Relaxed crystal structures

Ba7Sr5Mo4N16 (P21), relaxed in HSE06:
{"group": "P2_1", "cell": {"a": 10.023, "b": 10.575, "c": 12.019, "beta": 89.99}, "sites": [["Ba", "2a", 0.0461, -0.0016, 0.3773], ["Ba", "2a", 0.0495, 0.5, 0.1181], ["Ba", "2a", 0.1258, 0.8024, 0.6415], ["Ba", "2a", 0.3724, 0.7405, 0.3551], ["Ba", "2a", 0.3748, 0.2424, 0.1448], ["Ba", "2a", 0.4431, 0.0446, 0.8831], ["Ba", "2a", 0.4487, 0.5431, 0.6174], ["Sr", "2a", 0.1311, 0.3064, 0.8654], ["Sr", "2a", 0.2165, 0.3936, 0.3942], ["Sr", "2a", 0.2162, 0.8952, 0.1053], ["Sr", "2a", 0.2831, 0.1486, 0.6061], ["Sr", "2a", 0.2828, 0.6477, 0.8966], ["Mo", "2a", 0.042, 0.6755, 0.3813], ["Mo", "2a", 0.0457, 0.1742, 0.1123], ["Mo", "2a", 0.4517, 0.3668, 0.8838], ["Mo", "2a", 0.4553, 0.8664, 0.6167], ["N", "2a", 0.0515, 0.5416, 0.8268], ["N", "2a", 0.0565, 0.0477, 0.6837], ["N", "2a", 0.0676, 0.7778, 0.969], ["N", "2a", 0.0709, 0.2776, 0.5356], ["N", "2a", 0.1208, 0.7773, 0.2748], ["N", "2a", 0.1234, 0.2726, 0.2217], ["N", "2a", 0.1728, 0.6126, 0.476], ["N", "2a", 0.1768, 0.1151, 0.0164], ["N", "2a", 0.324, 0.4303, 0.9806], ["N", "2a", 0.3271, 0.9301, 0.5209], ["N", "2a", 0.3665, 0.2658, 0.7802], ["N", "2a", 0.3732, 0.7635, 0.7209], ["N", "2a", 0.4299, 0.265, 0.4652], ["N", "2a", 0.4326, 0.7641, 0.0359], ["N", "2a", 0.4459, 0.4927, 0.3152], ["N", "2a", 0.4486, 0.9931, 0.1832]]}
